Relaxed structures: β-In0.5Ga1.5O3/β-Al0.25Ga1.75O3 on β-In0.25Ga1.75O3(010)

Each layer is strained to the substrate's lattice, and an alloy is one ordered cell. In a superlattice, the layers' middles were held while the interfaces relaxed.

A superlattice of the two layers (Al4Ga45In7O84), relaxed in r2SCAN:
140
Lattice="5.861 0 0 -2.866 12.1013 0 0 0 21.5373" pbc="T T T"
Al 3.001 4.092 0.023
O 4.361 0.088 1.46
Ga 1.42 1.922 1.457
O 1.646 3.943 1.477
O 4.172 4.092 1.504
Ga -0.01 4.864 1.484
Ga 2.94 7.048 1.499
Ga 1.634 10.236 1.466
O -1.33 12.085 1.467
O -1.361 8.005 1.618
O 1.434 8.167 1.567
Ga 4.418 1.125 2.977
O 0.187 2.005 2.969
O 2.841 2.164 2.987
Al 3.015 4.116 3.004
O 0.07 5.964 2.965
O 2.877 5.992 2.999
Ga -0.033 7.941 3.018
O 0.186 10.003 2.977
O 2.826 10.192 2.981
Ga -1.391 11.025 2.975
O 4.346 0.061 4.482
Ga 1.423 1.946 4.482
O 1.651 3.969 4.482
O 4.196 4.103 4.482
Ga 0.004 4.911 4.482
Ga 2.962 7.093 4.482
O -1.277 7.988 4.482
O 1.385 8.133 4.482
Ga 1.594 10.186 4.482
O -1.335 12.087 4.482
Ga 4.413 1.128 5.975
O 0.181 2.007 5.975
O 2.842 2.172 5.975
Al 3.022 4.137 5.975
O 0.076 5.98 5.975
O 2.903 6.021 5.975
Ga -0.038 7.935 5.975
O 0.178 9.991 5.975
O 2.828 10.147 5.975
Ga -1.404 11.016 5.975
O 4.201 4.111 7.443
O -1.285 7.987 7.45
O 4.346 0.067 7.477
Ga 1.42 1.921 7.481
O 1.648 3.967 7.464
Ga 0.006 4.926 7.48
Ga 2.96 7.083 7.478
O 1.39 8.139 7.463
Ga 1.599 10.207 7.48
O -1.335 12.072 7.479
Al 3.011 4.105 8.903
Ga -0.028 7.979 8.92
Ga 4.404 1.116 8.99
O 0.189 1.949 8.985
O 2.834 2.143 8.958
O 0.094 6.013 8.974
O 2.892 6.011 8.985
O 0.186 10.012 8.967
O 2.821 10.179 8.987
Ga -1.4 11.016 8.99
O 4.272 4.05 10.286
O -1.316 8.047 10.35
O 1.598 3.904 10.356
Ga 0.021 4.9 10.439
Ga 2.962 7.147 10.441
O 1.425 8.199 10.4
O 4.358 0.07 10.507
Ga 1.379 1.879 10.514
Ga 1.63 10.236 10.515
O -1.351 12.051 10.512
O 2.763 1.97 12.042
In 3.032 4.129 11.986
O 0.069 5.821 12.048
In -0.024 7.959 12
O 0.239 10.132 12.043
Ga 4.394 1.052 12.065
O 0.159 1.934 12.058
O 2.905 6.253 12.063
O 2.841 10.189 12.061
Ga -1.387 11.055 12.065
O 4.371 0.077 13.628
Ga 1.333 1.838 13.635
O 1.547 3.832 13.609
O 4.342 3.961 13.608
Ga 0.031 4.877 13.635
Ga 2.967 7.215 13.635
O -1.344 8.132 13.609
O 1.454 8.268 13.614
Ga 1.666 10.267 13.631
O -1.372 12.029 13.629
Ga 4.378 1.039 15.206
O 0.157 1.88 15.206
O 2.744 1.935 15.206
In 3 4.091 15.206
O 0.096 5.867 15.206
O 2.899 6.234 15.206
In -0.005 8.01 15.206
O 0.251 10.167 15.206
O 2.838 10.221 15.206
Ga -1.383 11.062 15.206
O 4.37 0.085 16.789
Ga 1.321 1.815 16.789
O 1.527 3.826 16.789
O 4.348 3.974 16.789
Ga 0.028 4.9 16.789
Ga 2.967 7.202 16.789
O -1.353 8.127 16.789
O 1.468 8.275 16.789
Ga 1.674 10.287 16.789
O -1.375 12.016 16.789
O 2.864 6.211 18.34
Ga 4.395 1.048 18.363
O 0.156 1.937 18.372
O 2.757 1.953 18.371
In 3.024 4.098 18.418
O 0.044 5.81 18.398
In -0.015 7.967 18.385
O 0.248 10.145 18.377
O 2.841 10.23 18.36
Ga -1.374 11.059 18.366
O 4.371 0.091 19.936
Ga 1.372 1.879 19.928
O -1.399 8.074 19.947
Ga 1.665 10.262 19.922
O -1.351 12.063 19.92
Ga 0.001 4.829 19.984
Ga 2.937 7.103 19.961
O 1.463 8.229 19.951
O 1.597 3.877 20.069
O 4.233 4.025 20.145
Ga 4.404 1.12 21.469
O 0.192 1.947 21.473
O 2.829 2.135 21.504
O 0.078 5.869 21.485
O 2.887 6.026 21.475
In -0.048 7.972 21.533
O 0.235 10.133 21.481
O 2.85 10.194 21.472
Ga -1.388 11.072 21.469
